Relaxed point defects in ZnCdP4 (P41)

Each is one defect in a periodic cell, named by the atoms that it adds and removes. Nearby atoms may have rearranged, and its site needn't be the most stable one. Unless it was free, the lattice is the bulk crystal's, which may come from another functional.

Zn in place of one P atom (Cd16P63Zn17, charge -1), relaxed in r2SCAN:
96
Lattice="10.3777 0 0 0 10.3777 0 0 0 19.0973" pbc="T T T"
Zn 9.541 9.606 0.945
Zn 4.221 4.499 1.012
Zn 9.332 4.483 1.023
Zn 4.307 9.683 0.988
P 0.832 0.844 1.218
P 6.025 1.014 1.186
P 0.751 6.14 1.226
P 5.939 6.222 1.209
Zn 0.138 2.769 2.208
P 7.617 0.023 2.287
P 5.138 2.707 2.334
P 7.527 5.254 2.312
P 2.468 10.334 2.327
P 2.351 5.162 2.404
P 5.141 7.933 2.361
P 10.359 7.866 2.364
P 6.592 3.721 3.569
P 1.503 8.822 3.588
P 6.665 8.872 3.583
Cd 8.424 1.972 3.778
P 1.572 3.665 3.796
Cd 3.295 1.848 3.876
Cd 3.292 7.033 3.875
Cd 8.476 7.065 3.878
Zn 0.71 9.516 5.712
Zn 5.886 9.487 5.74
Zn 5.874 4.309 5.766
Zn 0.76 4.358 5.83
P 9.404 0.893 5.905
P 4.196 0.811 5.985
P 4.173 6.013 6.015
P 9.387 6.019 5.996
P 7.69 0.022 7.062
P 5.158 2.398 7.1
P 10.361 2.429 7.101
P 7.662 5.191 7.143
P 5.162 7.605 7.106
P 10.355 7.621 7.095
P 2.471 10.365 7.123
P 2.484 5.217 7.225
P 6.72 1.475 8.349
P 1.51 1.471 8.37
P 1.51 6.727 8.414
P 6.71 6.693 8.382
Cd 8.5 3.304 8.645
Cd 8.502 8.528 8.617
Cd 3.312 3.284 8.66
Cd 3.319 8.52 8.654
Zn 0.898 0.683 10.532
Zn 6.097 0.683 10.52
Zn 0.901 5.874 10.542
Zn 6.091 5.873 10.532
P 4.382 4.163 10.761
P 9.569 4.166 10.758
P 4.386 9.359 10.763
P 9.561 9.358 10.753
P 0.038 2.457 11.91
P 5.232 2.452 11.902
P 2.8 5.151 11.873
P 7.989 5.152 11.874
P 0.031 7.648 11.904
P 5.221 7.642 11.91
P 2.802 10.346 11.87
P 7.986 10.346 11.873
P 3.731 1.512 13.141
P 8.917 1.509 13.148
P 3.716 6.703 13.142
P 8.912 6.704 13.141
Cd 1.911 3.305 13.439
Cd 7.097 3.299 13.431
Cd 1.9 8.502 13.432
Cd 7.092 8.494 13.434
Zn 4.494 0.891 15.316
Zn 9.686 0.89 15.325
Zn 4.466 6.077 15.314
Zn 9.688 6.084 15.303
P 1.001 4.365 15.532
P 6.16 4.369 15.502
P 1.01 9.553 15.537
P 6.194 9.558 15.526
P 5.207 2.786 16.646
P 7.879 5.215 16.628
P 0.04 7.959 16.649
P 5.203 7.975 16.631
P 2.719 0.023 16.685
P 7.91 0.001 16.687
P 0.012 2.797 16.657
P 2.704 5.201 16.697
P 3.651 3.693 17.924
P 8.839 3.752 17.901
P 3.674 8.898 17.92
P 8.845 8.854 17.904
Cd 7.087 1.908 18.19
Cd 7.035 7.046 18.195
Cd 1.817 1.86 18.251
Cd 1.869 7.065 18.261

Zn in place of one P atom (Cd16P63Zn17, charge -3), relaxed in r2SCAN:
96
Lattice="10.3777 0 0 0 10.3777 0 0 0 19.0973" pbc="T T T"
Zn 4.28 4.502 0.944
Zn 9.414 4.507 0.993
Zn 4.287 9.71 0.961
Zn 9.478 9.709 1
P 5.991 1.026 1.195
P 0.796 1.056 1.186
P 0.797 6.197 1.225
P 5.97 6.228 1.221
P 2.362 0.046 2.289
P 7.56 0.047 2.327
P 5.131 2.738 2.335
P 2.385 5.226 2.335
P 10.325 2.745 2.37
P 7.537 5.246 2.357
P 5.121 7.934 2.366
P 10.335 7.919 2.373
P 1.46 3.673 3.606
P 6.615 3.68 3.606
P 1.458 8.872 3.604
P 6.624 8.881 3.603
Cd 3.274 1.87 3.854
Cd 8.451 1.895 3.883
Cd 3.26 7.072 3.895
Cd 8.446 7.093 3.886
Zn 0.685 4.294 5.768
Zn 5.847 4.293 5.77
Zn 0.663 9.481 5.765
Zn 5.859 9.482 5.776
P 4.153 0.801 5.972
P 9.343 0.809 5.988
P 4.161 5.999 5.996
P 9.356 5.994 5.974
P 5.147 2.384 7.091
P 10.339 2.391 7.111
P 2.447 5.14 7.147
P 7.635 5.141 7.13
P 5.152 7.585 7.122
P 10.343 7.573 7.091
P 2.437 10.332 7.135
P 7.633 10.331 7.146
P 1.506 1.457 8.38
P 6.688 1.467 8.368
P 1.493 6.64 8.376
P 6.707 6.65 8.37
Cd 3.304 3.265 8.657
Cd 8.484 3.282 8.67
Cd 3.277 8.46 8.662
Cd 8.492 8.456 8.654
Zn 6.086 0.643 10.519
Zn 0.9 5.854 10.548
Zn 6.122 5.855 10.533
Zn 0.902 0.666 10.552
P 4.439 4.134 10.729
P 9.59 9.319 10.732
P 9.568 4.146 10.777
P 4.357 9.348 10.753
P 2.85 5.129 11.807
P 7.993 10.314 11.81
P 0.047 2.436 11.918
P 5.259 2.427 11.924
P 7.983 5.125 11.901
P 0.035 7.621 11.916
P 5.245 7.642 11.883
P 2.788 10.316 11.901
P 3.727 1.508 13.143
P 3.772 6.653 13.109
P 8.962 1.437 13.169
P 8.903 6.696 13.154
Cd 1.917 3.329 13.438
Cd 7.101 8.517 13.425
Cd 7.167 3.239 13.503
Cd 1.934 8.403 13.458
Zn 4.493 0.905 15.328
Zn 9.846 0.864 15.339
Zn 4.578 6.091 15.309
Zn 9.693 6.099 15.34
P 1.156 4.636 15.396
P 6.234 4.385 15.549
P 1.042 9.468 15.543
P 6.227 9.594 15.53
Zn 0.014 2.91 16.455
P 2.803 5.301 16.643
P 5.256 7.998 16.628
P 2.71 0.009 16.683
P 7.955 0.065 16.659
P 5.212 2.809 16.66
P 7.899 5.254 16.729
P 0.031 7.959 16.716
P 3.641 3.711 17.903
P 3.702 8.905 17.899
P 8.861 8.945 17.939
P 8.851 3.748 17.973
Cd 1.766 1.912 18.093
Cd 7.101 1.956 18.201
Cd 1.911 7.069 18.228
Cd 7.068 7.117 18.213

Zn in place of one P atom (Cd16P63Zn17, charge -2, atomic moments summing to 0.4 μB), relaxed in r2SCAN:
96
Lattice="10.3777 0 0 0 10.3777 0 0 0 19.0973" pbc="T T T"
Zn 4.278 4.505 0.939
Zn 9.408 4.508 0.998
Zn 4.283 9.708 0.952
Zn 9.478 9.715 0.992
P 5.99 1.031 1.194
P 0.799 1.059 1.186
P 0.787 6.207 1.227
P 5.98 6.235 1.217
P 2.365 0.04 2.298
P 7.558 0.047 2.325
P 5.137 2.74 2.342
P 2.376 5.223 2.329
P 10.329 2.748 2.369
P 7.539 5.25 2.362
P 5.122 7.939 2.365
P 10.334 7.929 2.374
P 1.464 3.671 3.604
P 6.623 3.68 3.603
P 1.461 8.873 3.605
P 6.631 8.878 3.596
Cd 3.276 1.867 3.853
Cd 8.457 1.893 3.875
Cd 3.263 7.07 3.883
Cd 8.451 7.092 3.882
Zn 0.689 4.285 5.759
Zn 5.862 4.286 5.761
Zn 0.683 9.476 5.763
Zn 5.87 9.474 5.762
P 4.158 0.795 5.966
P 9.348 0.805 5.98
P 4.161 5.993 5.984
P 9.352 5.985 5.964
P 5.134 2.378 7.083
P 10.324 2.385 7.106
P 2.453 5.156 7.145
P 7.644 5.155 7.135
P 5.138 7.575 7.106
P 10.326 7.565 7.083
P 2.452 10.347 7.142
P 7.639 10.348 7.141
P 1.492 1.46 8.381
P 6.673 1.464 8.371
P 1.482 6.648 8.373
P 6.691 6.651 8.372
Cd 3.301 3.273 8.658
Cd 8.479 3.284 8.678
Cd 3.284 8.466 8.67
Cd 8.491 8.467 8.654
Zn 6.091 0.659 10.545
Zn 6.122 5.856 10.546
Zn 0.899 0.671 10.563
Zn 0.9 5.852 10.552
P 4.437 4.135 10.73
P 9.587 9.323 10.739
P 9.569 4.143 10.78
P 4.369 9.348 10.759
P 2.849 5.131 11.807
P 8.002 10.325 11.83
P 0.042 2.436 11.932
P 5.256 2.435 11.93
P 7.988 5.128 11.904
P 0.033 7.62 11.916
P 5.247 7.641 11.891
P 2.792 10.318 11.899
P 3.726 1.509 13.144
P 3.772 6.651 13.111
P 8.96 1.439 13.184
P 8.904 6.697 13.157
Cd 1.923 3.333 13.44
Cd 7.102 8.516 13.433
Cd 7.16 3.247 13.504
Cd 1.935 8.4 13.454
Zn 4.498 0.905 15.325
Zn 4.574 6.088 15.312
Zn 9.69 6.096 15.341
Zn 9.846 0.851 15.354
P 1.153 4.636 15.393
P 1.042 9.46 15.54
P 6.224 9.591 15.535
P 6.234 4.383 15.555
Zn 0.012 2.912 16.454
P 2.796 5.297 16.642
P 5.256 7.993 16.631
P 2.715 0 16.671
P 7.95 0.064 16.663
P 5.209 2.806 16.663
P 7.903 5.247 16.732
P 0.028 7.955 16.712
P 3.63 3.704 17.902
P 3.698 8.896 17.896
P 8.864 8.945 17.937
P 8.852 3.746 17.983
Cd 1.77 1.887 18.078
Cd 7.102 1.955 18.198
Cd 1.903 7.065 18.222
Cd 7.077 7.116 18.204

P in place of one Cd atom (Cd15P65Zn16, charge +1), relaxed in r2SCAN:
96
Lattice="10.3777 0 0 0 10.3777 0 0 0 19.0973" pbc="T T T"
Zn 4.239 4.445 0.954
Zn 9.471 4.518 1.044
Zn 9.335 9.561 1.028
Zn 4.254 9.739 1.024
P 0.599 0.905 1.14
P 5.975 1.023 1.218
P 0.799 6.196 1.211
P 5.941 6.182 1.175
P 2.282 0.049 2.237
P 10.3 2.684 2.307
P 2.366 5.175 2.319
P 7.533 5.221 2.304
P 5.089 7.902 2.33
P 7.517 -0.001 2.357
P 5.119 2.716 2.362
P 10.303 7.859 2.384
P 1.42 3.622 3.562
P 6.625 3.674 3.583
P 6.573 8.832 3.596
P 1.427 8.87 3.555
Cd 3.234 1.832 3.859
Cd 8.436 1.866 3.882
Cd 3.237 7.052 3.875
Cd 8.404 7.051 3.902
Zn 0.682 9.472 5.749
Zn 0.675 4.277 5.75
Zn 5.869 4.287 5.762
Zn 5.845 9.468 5.771
P 4.149 0.8 5.972
P 9.351 0.8 5.973
P 4.16 5.994 5.972
P 9.343 5.986 5.978
P 5.133 2.383 7.089
P 10.324 2.383 7.093
P 2.45 5.157 7.126
P 7.64 5.155 7.141
P 5.133 7.572 7.1
P 10.324 7.573 7.09
P 2.447 10.341 7.135
P 7.641 10.34 7.129
P 1.492 1.464 8.367
P 6.684 1.463 8.361
P 1.492 6.652 8.364
P 6.689 6.661 8.366
Cd 3.292 3.286 8.647
Cd 8.485 3.283 8.653
Cd 3.292 8.471 8.654
Cd 8.495 8.482 8.665
Zn 0.901 0.683 10.536
Zn 6.097 0.687 10.534
Zn 0.909 5.881 10.542
Zn 6.096 5.875 10.522
P 4.388 4.172 10.747
P 9.584 4.168 10.749
P 9.575 9.349 10.788
P 4.393 9.352 10.75
P 0.059 2.471 11.911
P 5.243 2.473 11.9
P 2.823 5.175 11.873
P 8.015 5.173 11.858
P 0.066 7.657 11.948
P 5.258 7.658 11.9
P 2.82 10.351 11.867
P 8.006 10.358 11.906
P 3.743 1.523 13.128
P 3.758 6.72 13.139
P 8.934 1.547 13.161
P 8.941 6.688 13.172
Cd 1.943 3.314 13.399
Cd 7.114 3.336 13.39
Cd 1.951 8.531 13.45
Cd 7.116 8.492 13.445
Zn 9.696 0.898 15.315
Zn 4.56 1.001 15.284
Zn 9.776 6.031 15.31
Zn 4.572 6.144 15.286
P 6.327 4.436 15.512
P 6.209 9.628 15.521
P 1.15 4.331 15.57
P 1.011 9.622 15.567
P 5.334 2.853 16.602
P 5.167 8.102 16.645
P 7.929 0.042 16.695
P 2.664 0.197 16.737
P 8.059 5.154 16.729
P 2.8 5.284 16.666
P 0.064 7.998 16.65
P 0.289 2.709 16.802
P 3.743 3.727 17.804
P 8.846 8.874 17.893
P 8.967 3.651 18.007
P 3.633 9.015 17.963
P 1.967 1.873 18.226
Cd 7.093 1.888 18.238
Cd 1.894 7.119 18.237
Cd 7.029 7.063 18.173

P in place of one Cd atom (Cd15P65Zn16, charge +3), relaxed in r2SCAN:
96
Lattice="10.3777 0 0 0 10.3777 0 0 0 19.0973" pbc="T T T"
Zn 9.388 9.622 0.946
Zn 9.457 4.582 1.02
Zn 4.312 9.751 1.009
Zn 4.215 4.431 1.065
P 6.01 1.038 1.224
P 0.743 1.056 1.186
P 0.802 6.229 1.221
P 5.934 6.178 1.163
P 7.58 0.029 2.329
P 2.4 0.114 2.277
P 0.006 2.76 2.302
P 7.542 5.252 2.293
P 5.115 7.922 2.319
P 10.329 7.943 2.346
P 5.165 2.711 2.404
P 2.361 5.238 2.369
P 1.447 8.949 3.538
P 1.466 3.665 3.616
P 6.674 3.7 3.587
P 6.624 8.85 3.563
Cd 3.287 1.891 3.942
Cd 8.445 1.873 3.915
Cd 3.268 7.121 3.907
Cd 8.453 7.08 3.892
Zn 0.674 4.286 5.793
Zn 5.878 4.295 5.774
Zn 0.697 9.493 5.761
Zn 5.876 9.474 5.758
P 4.172 0.793 5.997
P 9.385 0.823 5.983
P 4.173 6.007 5.974
P 9.355 5.99 5.969
P 5.154 2.388 7.094
P 10.344 2.401 7.116
P 2.467 5.162 7.124
P 7.65 5.168 7.135
P 5.152 7.587 7.098
P 10.342 7.582 7.076
P 2.462 10.341 7.147
P 7.665 10.35 7.112
P 1.511 1.469 8.377
P 6.706 1.466 8.351
P 1.5 6.66 8.355
P 6.705 6.678 8.366
Cd 3.304 3.289 8.644
Cd 8.486 3.292 8.658
Cd 3.301 8.466 8.661
Cd 8.514 8.491 8.652
Zn 0.896 0.679 10.528
Zn 6.091 0.671 10.508
Zn 0.899 5.874 10.523
Zn 6.094 5.878 10.526
P 4.385 4.174 10.74
P 9.564 4.168 10.761
P 4.393 9.333 10.763
P 9.567 9.353 10.786
P 0.033 2.461 11.905
P 5.237 2.462 11.872
P 2.808 5.163 11.861
P 7.993 5.166 11.88
P 5.233 7.633 11.925
P 0.048 7.65 11.932
P 2.811 10.34 11.86
P 7.981 10.346 11.893
P 3.73 1.524 13.1
P 8.894 1.545 13.142
P 3.725 6.689 13.16
P 8.925 6.692 13.166
Cd 1.928 3.301 13.357
Cd 7.064 3.329 13.403
Cd 1.938 8.513 13.415
Cd 7.105 8.478 13.42
Zn 4.56 0.926 15.2
Zn 9.637 0.843 15.25
Zn 9.702 6.032 15.299
Zn 4.499 6.08 15.321
P 1.099 4.322 15.526
P 0.967 9.586 15.543
P 6.182 9.573 15.506
P 6.199 4.34 15.575
P 2.675 0.125 16.639
P 0.04 7.971 16.649
P 5.134 8.06 16.649
P 7.893 0.017 16.667
P 0.191 2.719 16.705
P 5.242 2.717 16.653
P 7.973 5.113 16.724
P 2.703 5.183 16.75
P 3.577 3.557 17.908
P 8.829 8.87 17.88
P 1.893 1.855 17.982
P 8.927 3.652 18.011
P 3.624 9.004 17.97
Cd 7.103 1.86 18.237
Cd 1.871 7.128 18.243
Cd 7.017 7.062 18.169

P in place of one Cd atom (Cd15P65Zn16, charge -1), loosely relaxed in r2SCAN:
96
Lattice="10.3777 0 0 0 10.3777 0 0 0 19.0973" pbc="T T T"
Zn 4.245 4.429 0.936
Zn 9.459 4.469 0.96
Zn 4.22 9.752 0.999
P 0.678 0.933 1.134
Zn 9.411 9.624 1.064
P 5.983 0.99 1.204
P 0.786 6.186 1.192
P 5.944 6.183 1.175
P 2.25 0.001 2.281
P 5.107 2.688 2.341
P 10.274 2.663 2.305
P 2.353 5.156 2.295
P 7.524 5.183 2.29
P 5.073 7.889 2.33
P 10.3 7.836 2.393
P 7.523 10.362 2.364
P 1.395 3.616 3.549
P 6.594 3.656 3.581
P 1.423 8.81 3.603
P 6.567 8.808 3.594
Cd 3.209 1.815 3.823
Cd 8.429 1.871 3.865
Cd 3.231 7.011 3.855
Cd 8.392 7.016 3.868
Zn 0.648 4.274 5.719
Zn 5.83 4.28 5.748
Zn 0.643 9.46 5.747
Zn 5.824 9.465 5.75
P 4.126 0.803 5.965
P 9.322 0.798 5.973
P 4.129 5.985 5.98
P 9.315 5.981 5.98
P 5.114 2.377 7.091
P 10.309 2.376 7.087
P 2.417 5.141 7.128
P 7.608 5.143 7.137
P 5.111 7.567 7.095
P 10.297 7.562 7.096
P 2.426 10.333 7.128
P 7.615 10.329 7.131
P 1.48 1.459 8.363
P 6.668 1.457 8.362
P 1.476 6.649 8.363
P 6.659 6.649 8.368
Cd 3.278 3.285 8.658
Cd 8.475 3.281 8.652
Cd 3.278 8.472 8.658
Cd 8.469 8.467 8.668
Zn 0.9 0.682 10.539
Zn 6.087 0.683 10.538
Zn 6.073 5.888 10.545
Zn 0.91 5.907 10.556
P 9.593 4.181 10.733
P 4.358 4.187 10.76
P 4.371 9.357 10.759
P 9.568 9.356 10.765
P 8.024 5.195 11.83
P 0.046 2.466 11.9
P 5.231 2.484 11.896
P 2.789 5.176 11.896
P 5.219 7.661 11.927
P 2.807 10.362 11.881
P 7.99 10.353 11.881
P 0.075 7.694 11.954
P 3.743 1.533 13.141
P 8.927 1.526 13.149
P 8.944 6.711 13.15
P 3.704 6.737 13.161
Cd 7.141 3.346 13.37
Cd 7.114 8.495 13.445
Cd 1.902 3.31 13.456
Cd 1.916 8.597 13.548
Zn 4.626 0.968 15.281
Zn 4.502 6.101 15.311
Zn 9.763 6.106 15.325
Zn 9.689 1.007 15.379
P 6.324 4.512 15.433
P 6.244 9.593 15.54
P 1.014 4.327 15.567
P 1.062 9.745 15.661
P 5.424 2.865 16.51
P 5.194 8.037 16.634
P 0.092 8.061 16.649
P 7.938 0.038 16.724
P 2.75 5.166 16.675
P 7.973 5.303 16.67
P 2.897 0.271 16.818
P 0.087 2.776 16.765
P 3.824 3.592 17.784
P 8.875 3.75 17.886
P 3.687 8.943 17.944
P 8.878 8.895 17.931
Cd 7.107 1.926 18.236
Cd 1.912 7.074 18.193
Cd 7.042 7.111 18.197
P 2.855 1.784 18.416

P in place of one Cd atom (Cd15P65Zn16, charge -3), loosely relaxed in r2SCAN:
96
Lattice="10.3777 0 0 0 10.3777 0 0 0 19.0973" pbc="T T T"
Zn 9.473 4.483 0.941
P 0.791 0.996 1.035
Zn 9.475 9.685 0.983
Zn 4.238 9.752 0.955
Zn 4.141 4.338 1.082
P 5.969 1.03 1.203
P 0.807 6.196 1.207
P 5.911 6.166 1.23
P 2.293 0.037 2.25
P 7.567 0.023 2.319
P 10.337 2.674 2.251
P 7.548 5.203 2.307
P 5.111 7.921 2.341
P 5.188 2.725 2.418
P 2.35 5.234 2.392
P 10.308 7.884 2.354
P 1.406 3.631 3.558
P 6.727 3.648 3.647
P 1.416 8.867 3.582
P 6.622 8.86 3.583
Cd 3.244 1.841 3.79
Cd 8.534 1.855 3.83
Cd 8.428 7.054 3.843
Cd 3.246 7.109 3.879
Zn 0.64 4.27 5.712
Zn 0.65 9.461 5.742
Zn 5.848 9.473 5.733
Zn 5.879 4.281 5.752
P 4.135 0.802 5.947
P 9.336 0.789 5.979
P 4.153 5.978 5.961
P 9.321 5.99 5.969
P 5.118 2.373 7.085
P 10.32 2.372 7.093
P 2.428 5.136 7.111
P 7.628 5.153 7.148
P 5.126 7.56 7.086
P 10.31 7.563 7.096
P 2.435 10.334 7.119
P 7.62 10.333 7.132
P 1.489 1.451 8.367
P 6.672 1.461 8.365
P 1.489 6.635 8.356
P 6.672 6.658 8.373
Cd 8.479 3.271 8.646
Cd 3.283 8.465 8.64
Cd 3.282 3.279 8.652
Cd 8.473 8.466 8.658
Zn 0.899 0.668 10.539
Zn 6.084 0.677 10.541
Zn 0.9 5.869 10.533
Zn 6.07 5.866 10.533
P 9.584 4.156 10.728
P 4.37 9.351 10.739
P 4.365 4.148 10.762
P 9.565 9.337 10.752
P 8.003 5.155 11.819
P 0.039 2.441 11.896
P 5.208 2.436 11.924
P 2.784 5.142 11.878
P 0.038 7.638 11.91
P 5.211 7.643 11.897
P 2.792 10.325 11.873
P 7.985 10.323 11.87
P 8.936 1.479 13.146
P 3.706 6.707 13.131
P 8.915 6.677 13.135
P 3.72 1.475 13.167
Cd 7.15 3.29 13.373
Cd 1.901 3.278 13.461
Cd 1.878 8.515 13.495
Cd 7.082 8.481 13.462
Zn 4.506 6.113 15.305
Zn 9.741 6.053 15.318
Zn 9.711 0.903 15.375
P 6.315 4.479 15.389
Zn 4.394 0.922 15.455
P 0.989 4.294 15.55
P 6.166 9.584 15.533
P 1.044 9.599 15.592
P 5.358 2.875 16.483
P 2.733 5.213 16.613
P 0.03 7.974 16.633
P 5.162 8.028 16.646
P 7.894 0.012 16.695
P 0.11 2.706 16.749
P 7.957 5.243 16.657
P 2.593 0.283 16.951
P 3.993 3.908 17.8
P 8.888 3.694 17.872
P 8.83 8.859 17.903
P 3.603 8.989 17.918
Cd 7.044 1.923 18.186
Cd 6.98 7.045 18.198
Cd 1.906 7.077 18.175
P 3.025 2.377 18.9

P in place of one Cd atom (Cd15P65Zn16, charge +2, atomic moments summing to 0.5 μB), relaxed in r2SCAN:
96
Lattice="10.3777 0 0 0 10.3777 0 0 0 19.0973" pbc="T T T"
Zn 4.21 4.414 1.013
Zn 9.477 4.532 1.039
Zn 9.388 9.611 1.008
Zn 4.269 9.751 1.031
P 5.994 1.029 1.224
P 0.803 6.214 1.227
P 5.933 6.168 1.158
P 0.684 0.972 1.291
P 7.549 0.012 2.349
P 2.354 0.062 2.335
P 2.369 5.205 2.346
P 7.533 5.224 2.288
P 5.1 7.905 2.316
P 5.134 2.704 2.388
P 10.333 2.731 2.366
P 10.324 7.901 2.383
P 1.452 3.662 3.615
P 6.637 3.688 3.586
P 6.596 8.832 3.576
P 1.455 8.867 3.594
Cd 3.263 1.876 3.929
Cd 8.424 1.872 3.914
Cd 3.272 7.067 3.898
Cd 8.426 7.053 3.892
Zn 0.68 4.292 5.783
Zn 5.874 4.293 5.773
Zn 0.683 9.481 5.768
Zn 5.87 9.472 5.765
P 4.168 0.798 5.997
P 9.368 0.815 5.986
P 4.171 5.999 5.988
P 9.351 5.993 5.98
P 5.151 2.388 7.099
P 10.338 2.397 7.109
P 2.459 5.165 7.138
P 7.647 5.164 7.142
P 5.147 7.584 7.103
P 10.331 7.58 7.095
P 2.455 10.343 7.145
P 7.656 10.345 7.128
P 1.506 1.472 8.376
P 6.701 1.466 8.363
P 1.497 6.662 8.37
P 6.696 6.669 8.373
Cd 3.303 3.291 8.646
Cd 8.488 3.291 8.657
Cd 3.299 8.472 8.658
Cd 8.499 8.485 8.663
Zn 0.896 0.683 10.53
Zn 6.094 0.677 10.518
Zn 0.9 5.88 10.535
Zn 6.096 5.879 10.528
P 4.39 4.179 10.741
P 9.572 4.17 10.76
P 4.392 9.34 10.76
P 9.568 9.356 10.783
P 0.037 2.462 11.91
P 5.244 2.471 11.877
P 2.817 5.171 11.861
P 8.003 5.171 11.874
P 5.243 7.645 11.921
P 0.05 7.657 11.936
P 2.813 10.345 11.859
P 7.988 10.35 11.897
P 3.74 1.525 13.1
P 8.904 1.543 13.153
P 3.739 6.701 13.156
P 8.929 6.696 13.167
Cd 1.939 3.303 13.354
Cd 7.083 3.337 13.399
Cd 1.939 8.517 13.423
Cd 7.11 8.485 13.429
Zn 4.589 0.93 15.196
Zn 9.669 0.857 15.269
Zn 4.531 6.103 15.313
Zn 9.729 6.057 15.303
P 1.119 4.372 15.493
P 0.996 9.604 15.545
P 6.214 9.585 15.522
P 6.251 4.378 15.558
P 2.71 0.175 16.619
P 5.289 2.746 16.61
P 7.921 0.033 16.686
P 0.249 2.745 16.666
P 8.014 5.135 16.73
P 2.73 5.229 16.706
P 0.059 7.995 16.658
P 5.148 8.078 16.656
P 3.611 3.582 17.823
P 1.958 1.926 17.941
P 8.85 8.884 17.903
P 8.974 3.652 17.991
P 3.627 9.036 17.957
Cd 7.113 1.879 18.247
Cd 7.033 7.072 18.178
Cd 1.886 7.138 18.253

P in place of one Zn atom (Cd16P65Zn15, charge +1), loosely relaxed in r2SCAN:
96
Lattice="10.3777 0 0 0 10.3777 0 0 0 19.0973" pbc="T T T"
P 4.241 4.739 0.902
Zn 4.242 9.703 0.949
Zn 9.525 4.497 0.98
Zn 9.475 9.726 0.97
P 5.891 1.108 1.11
P 0.799 1.051 1.224
P 6.095 6.196 1.21
P 0.832 6.184 1.299
P 5.024 2.95 2.245
P 2.378 0.052 2.326
P 7.459 0.105 2.251
P 5.101 7.91 2.321
P 10.27 2.716 2.388
P 7.631 5.223 2.357
P 10.329 7.957 2.36
P 2.285 5.195 2.564
P 6.581 8.906 3.543
P 6.541 3.771 3.582
P 1.433 8.908 3.605
P 1.315 3.635 3.727
Cd 3.208 1.928 3.881
Cd 8.345 1.899 3.883
Cd 3.25 7.136 3.946
Cd 8.458 7.151 3.906
Zn 5.83 4.339 5.809
Zn 0.639 9.524 5.762
Zn 5.849 9.485 5.761
P 4.162 0.842 5.948
Zn 0.615 4.292 5.873
P 9.303 0.842 5.976
P 4.135 6.025 6.009
P 9.327 6.03 5.995
P 2.442 0.002 7.1
P 5.122 2.413 7.095
P 10.279 2.389 7.146
P 5.128 7.601 7.112
P 10.31 7.617 7.104
P 7.616 10.355 7.134
P 2.428 5.189 7.167
P 7.628 5.184 7.153
P 1.482 1.47 8.368
P 6.654 1.471 8.367
P 1.477 6.7 8.383
P 6.669 6.681 8.386
Cd 3.28 8.517 8.649
Cd 3.274 3.298 8.666
Cd 8.439 3.293 8.689
Cd 8.467 8.497 8.671
Zn 0.903 0.672 10.539
Zn 6.09 0.67 10.542
Zn 0.902 5.872 10.541
Zn 6.087 5.87 10.548
P 9.586 4.15 10.757
P 4.387 4.152 10.759
P 4.388 9.338 10.755
P 9.576 9.341 10.762
P 0.056 2.448 11.919
P 5.228 2.441 11.905
P 2.807 5.143 11.874
P 8.011 5.148 11.863
P 0.051 7.639 11.914
P 5.226 7.635 11.917
P 2.803 10.324 11.861
P 8 10.33 11.878
P 3.73 1.484 13.132
P 8.94 1.486 13.153
P 3.736 6.678 13.154
P 8.946 6.673 13.153
Cd 1.931 3.293 13.438
Cd 7.134 3.277 13.374
Cd 1.927 8.476 13.425
Cd 7.126 8.455 13.407
Zn 4.55 0.795 15.235
Zn 9.741 0.85 15.305
Zn 4.555 6.044 15.291
Zn 9.763 6.067 15.315
P 6.291 4.367 15.471
P 1.059 9.517 15.546
P 6.261 9.507 15.52
P 1.104 4.348 15.577
P 5.347 2.719 16.496
P 5.255 7.948 16.635
P 0.1 2.762 16.663
P 2.848 5.143 16.726
P 7.984 5.173 16.668
P 0.116 7.933 16.693
P 7.965 10.346 16.673
P 2.774 10.376 16.664
P 3.869 3.576 17.846
P 8.92 3.684 17.927
P 3.709 8.873 17.9
P 8.915 8.865 17.929
Cd 7.129 1.865 18.138
Cd 7.112 7.047 18.135
Cd 1.941 1.85 18.216
Cd 1.969 6.999 18.274
